Relaxed point defects in Bi2Te6Ca9 (P21/c)

Each is one defect in a periodic cell, named by the atoms that it adds and removes. Nearby atoms may have rearranged, and its site needn't be the most stable one. Unless it was free, the lattice is the bulk crystal's, which may come from another functional.

One Te vacancy (Bi16Ca72Te47), relaxed in r2SCAN+rVV10:
135
Lattice="5.228 0 8.6199 5.1748 0 -17.2415 0 33.4803 0" pbc="T T T"
Te 5.173 3.794 -14.899
Te 5.229 12.917 -14.859
Ca 5.169 23.257 -14.912
Ca 5.157 26.968 -14.884
Ca 6.485 0.95 -14.494
Ca 6.499 15.801 -14.493
Te 3.887 16.733 -12.927
Bi 4.771 8.385 -12.648
Ca 5.208 19.576 -12.527
Ca 5.224 30.581 -12.535
Ca 6.485 4.847 -12.166
Ca 6.478 11.882 -12.089
Te 6.523 22.465 -12.132
Bi 6.52 27.644 -12.147
Te 7.781 14.799 -11.762
Te 7.765 1.957 -11.748
Ca 8.111 25.081 -11.658
Te 3.932 3.809 -10.558
Te 3.9 12.96 -10.585
Ca 3.866 23.265 -10.57
Ca 3.872 26.973 -10.604
Ca 5.196 0.933 -10.194
Ca 5.207 15.802 -10.178
Ca 6.32 8.149 -9.862
Te 6.515 18.651 -9.795
Te 6.506 31.568 -9.79
Ca 7.809 28.665 -9.452
Bi 7.762 10.845 -9.403
Ca 7.784 21.533 -9.36
Ca 9.061 2.894 -9.026
Ca 9.057 13.8 -9.017
Bi 9.536 25.168 -8.882
Te 10.391 0.035 -8.625
Te 2.594 16.735 -8.618
Bi 3.501 8.301 -8.371
Ca 3.938 19.645 -8.219
Ca 3.907 30.649 -8.222
Ca 5.216 11.899 -7.884
Ca 5.198 4.866 -7.832
Bi 5.23 22.586 -7.834
Te 5.227 27.764 -7.825
Te 6.481 1.955 -7.473
Te 6.485 14.801 -7.443
Ca 6.817 25.149 -7.347
Ca 7.797 17.653 -7.058
Ca 7.787 32.572 -7.063
Ca 9.074 6.515 -6.693
Ca 9.126 10.198 -6.653
Te 9.062 29.69 -6.69
Te 9.103 20.507 -6.65
Te 2.606 3.785 -6.298
Ca 2.583 23.26 -6.291
Ca 2.569 26.967 -6.262
Te 2.643 12.923 -6.241
Ca 3.902 0.943 -5.879
Ca 3.915 15.803 -5.876
Ca 4.875 8.399 -5.579
Te 5.22 18.657 -5.474
Te 5.215 31.579 -5.493
Bi 6.467 5.836 -5.113
Te 6.478 11.002 -5.095
Ca 6.518 21.56 -5.139
Ca 6.487 28.693 -5.054
Ca 7.76 2.912 -4.716
Ca 7.795 13.887 -4.709
Bi 8.243 25.067 -4.571
Te 9.104 0.01 -4.316
Te 1.301 16.734 -4.308
Bi 2.145 8.381 -4.047
Ca 2.621 19.577 -3.906
Ca 2.638 30.583 -3.914
Ca 3.887 4.823 -3.582
Ca 3.899 11.913 -3.475
Te 3.937 22.466 -3.512
Bi 3.933 27.646 -3.526
Te 5.177 1.935 -3.14
Te 5.196 14.812 -3.14
Ca 5.523 25.083 -3.038
Ca 6.492 32.567 -2.753
Ca 6.503 17.662 -2.741
Ca 7.842 6.526 -2.367
Te 7.774 20.544 -2.375
Ca 7.855 10.205 -2.316
Te 7.804 29.72 -2.344
Te 1.309 12.955 -1.966
Ca 1.285 26.977 -1.983
Te 1.316 3.821 -1.934
Ca 1.278 23.264 -1.95
Ca 2.605 0.942 -1.57
Ca 2.615 15.806 -1.559
Ca 3.568 8.333 -1.278
Te 3.927 18.655 -1.174
Te 3.916 31.571 -1.169
Te 5.17 5.734 -0.807
Bi 5.186 10.877 -0.785
Ca 5.219 28.668 -0.831
Ca 5.197 21.538 -0.739
Ca 6.486 2.851 -0.407
Ca 6.479 13.82 -0.396
Bi 6.946 25.166 -0.261
Te 7.812 0.011 -0.005
Te 0.004 16.726 0.004
Bi 0.845 8.274 0.259
Ca 1.348 19.641 0.402
Ca 1.315 30.662 0.4
Ca 2.64 11.952 0.744
Ca 2.574 4.842 0.823
Bi 2.642 22.585 0.788
Te 2.638 27.771 0.796
Te 3.887 1.938 1.161
Te 3.904 14.822 1.18
Ca 4.226 25.151 1.275
Ca 5.213 17.666 1.564
Ca 5.197 32.567 1.563
Ca 6.553 10.203 1.95
Te 6.474 29.687 1.932
Ca 6.527 6.519 1.97
Te 6.518 20.513 1.972
Ca 2.286 8.399 3.036
Te 2.632 18.656 3.148
Te 2.623 31.584 3.134
Bi 3.873 5.839 3.533
Te 3.89 11.004 3.511
Ca 3.93 21.559 3.483
Ca 3.897 28.698 3.569
Ca 5.178 2.915 3.902
Ca 5.208 13.889 3.912
Bi 5.655 25.068 4.05
Te 6.519 0.012 4.305
Ca 3.914 17.654 5.881
Ca 3.905 32.577 5.872
Te 5.186 20.541 6.246
Ca 5.145 6.513 6.305
Ca 5.236 10.208 6.289
Te 5.216 29.726 6.278
